Relaxed surfaces of TmTi2Pd9 (P4/mmm)

Miller indices refer to the conventional cell with roughly a = 4.0 Å, c = 11.9 Å. A slab's termination, or an adsorbate's site, needn't be the most stable one. Unless it was free, the lattice is the bulk crystal's, which may come from another functional.

A (001) slab with H added as an adsorbate (HPd18Ti4Tm2), relaxed in r2SCAN with the first 16 atoms held:
25
Lattice="3.9493 3.9493 0 -3.9493 3.9493 0 0 0 25.0036" pbc="T T F"
Pd 0 1.975 6.434
Pd -1.975 3.949 6.434
Pd 1.975 3.949 6.434
Pd 0 5.924 6.434
Ti 0 0 8.168
Ti 0 3.949 8.168
Pd -1.975 1.975 8.275
Pd 1.975 1.975 8.275
Pd 0 1.975 10.197
Pd -1.975 3.949 10.197
Pd 1.975 3.949 10.197
Pd 0 5.924 10.197
Ti 0 0 12.148
Pd -1.975 1.975 12.1
Pd 1.975 1.975 12.1
Ti 0 3.949 12.148
Pd 0.013 1.969 14.007
Pd 1.97 3.935 14.007
Pd -1.981 3.962 14.007
Pd -0.014 5.919 14.007
Pd -1.962 1.987 15.907
Pd 1.927 1.927 16.05
Tm 3.903 3.903 16.18
Tm 0.015 3.964 16.159
H 2.381 2.381 17.568

A (001) slab with H added as an adsorbate (HPd18Ti4Tm2), relaxed in r2SCAN with the first 16 atoms held:
25
Lattice="3.9493 3.9493 0 -3.9493 3.9493 0 0 0 25.0036" pbc="T T F"
Pd 0 1.975 6.434
Pd -1.975 3.949 6.434
Pd 1.975 3.949 6.434
Pd 0 5.924 6.434
Ti 0 0 8.168
Ti 0 3.949 8.168
Pd -1.975 1.975 8.275
Pd 1.975 1.975 8.275
Pd 0 1.975 10.197
Pd -1.975 3.949 10.197
Pd 1.975 3.949 10.197
Pd 0 5.924 10.197
Ti 0 0 12.148
Pd -1.975 1.975 12.1
Pd 1.975 1.975 12.1
Ti 0 3.949 12.148
Pd 0.012 1.965 14.006
Pd 1.975 3.935 14.009
Pd -1.975 3.962 14.008
Pd -0.012 5.914 14.006
Pd -1.975 2.003 15.911
Pd -1.975 5.835 16.048
Tm 0.061 3.922 16.169
Tm 3.888 3.922 16.169
H 1.975 2.68 17.505
